Relaxed structures: NaSbO3/KTaO3 on SrTiO3(001)

Each layer is strained to the substrate's lattice, and an alloy is one ordered cell. In a superlattice, the layers' middles were held while the interfaces relaxed.

A superlattice of the two layers (K11Na13O72Sb13Ta11), relaxed in r2SCAN:
120
Lattice="5.524 0 0 0 5.524 0 0 0 46.9294" pbc="T T T"
Ta 5.497 0.006 0.025
Sb 2.769 2.768 0.03
O 4.096 1.335 0.175
O 4.197 4.089 0.168
O 2.659 2.763 2.025
K 5.519 2.753 2.039
O 0.092 5.52 2.029
K 2.76 5.515 2.036
O 4.143 1.379 4.001
Ta 2.756 2.757 4.03
O 4.14 4.142 4.003
Ta 0.005 5.519 4.03
O 1.382 1.376 4.07
O 1.377 4.138 4.072
O 2.777 2.76 6.032
K 5.522 2.76 6.038
K 2.763 5.523 6.038
O 5.507 5.523 6.041
Ta 0 0 8.043
O 1.379 1.383 8.043
O 4.141 1.379 8.044
Ta 2.762 2.762 8.043
O 1.383 4.145 8.043
O 4.145 4.141 8.044
O 0.001 0 10.054
K 2.762 0 10.054
K 0 2.762 10.054
O 2.761 2.762 10.054
Ta 0 0 12.065
O 1.379 1.383 12.066
O 4.141 1.379 12.064
Ta 2.762 2.762 12.065
O 1.383 4.145 12.066
O 4.145 4.141 12.064
K 2.762 0 14.076
O 5.523 0 14.076
K 0 2.762 14.076
O 2.763 2.762 14.076
Ta 0.003 0.001 16.082
O 1.379 1.383 16.069
O 4.141 1.384 16.1
Ta 2.759 2.763 16.082
O 1.378 4.145 16.064
O 4.14 4.146 16.096
K 2.76 0.006 18.088
O 2.708 2.772 18.089
K 5.521 2.767 18.084
O 0.043 5.521 18.09
O 4.138 1.384 19.999
O 4.151 4.14 20.02
Ta 5.508 0.018 20.091
Ta 2.766 2.778 20.092
O 1.384 1.38 20.159
O 1.405 4.177 20.18
Na 2.775 0.1 22.048
K 0.009 2.812 22.029
O 5.277 0.017 22.076
O 2.928 2.698 22.069
O 1.639 4.381 23.732
O 1.207 1.566 23.857
Sb 2.763 2.762 24.034
Sb 0.029 5.517 24.031
O 3.954 1.181 24.282
O 4.372 3.933 24.288
Na 5.508 2.586 25.938
O 2.322 2.908 25.947
Na 2.796 5.367 25.906
O 0.458 0.065 25.951
O 3.929 1.171 27.497
O 4.371 3.926 27.522
Sb 2.771 2.765 27.854
Sb 5.523 5.519 27.855
O 1.167 1.587 28.173
O 1.599 4.345 28.207
Na 0.048 2.946 29.75
Na 2.718 0.189 29.757
O 3.256 2.634 29.759
O 5.03 5.413 29.759
O 1.167 1.585 31.317
O 1.595 4.347 31.317
Sb 0 0 31.662
Sb 2.762 2.762 31.662
O 3.929 1.177 32.007
O 4.357 3.939 32.007
O 0.491 0.118 33.57
Na 5.479 2.575 33.57
O 2.271 2.88 33.57
Na 2.807 5.337 33.57
O 3.929 1.177 35.134
O 4.357 3.939 35.134
Sb 0 0 35.479
Sb 2.762 2.762 35.479
O 1.167 1.585 35.824
O 1.595 4.347 35.824
Na 2.717 0.187 37.387
O 3.253 2.644 37.387
Na 0.045 2.949 37.387
O 5.033 5.406 37.387
O 1.168 1.587 38.947
O 1.594 4.349 38.946
Sb 0 0.003 39.289
Sb 2.762 2.765 39.292
O 3.931 1.181 39.641
O 4.357 3.943 39.641
O 0.49 0.121 41.194
Na 5.48 2.581 41.206
O 2.275 2.888 41.197
Na 2.807 5.342 41.204
O 3.918 1.171 42.789
O 4.366 3.932 42.794
Sb 0.007 0.003 43.097
Sb 2.754 2.765 43.107
O 1.152 1.61 43.431
O 1.61 4.369 43.44
Na 2.758 0.128 45.044
O 3.167 2.684 45.021
Na 0.008 2.881 45.048
O 5.18 5.479 45.013
O 1.338 1.431 46.789
O 1.44 4.194 46.779
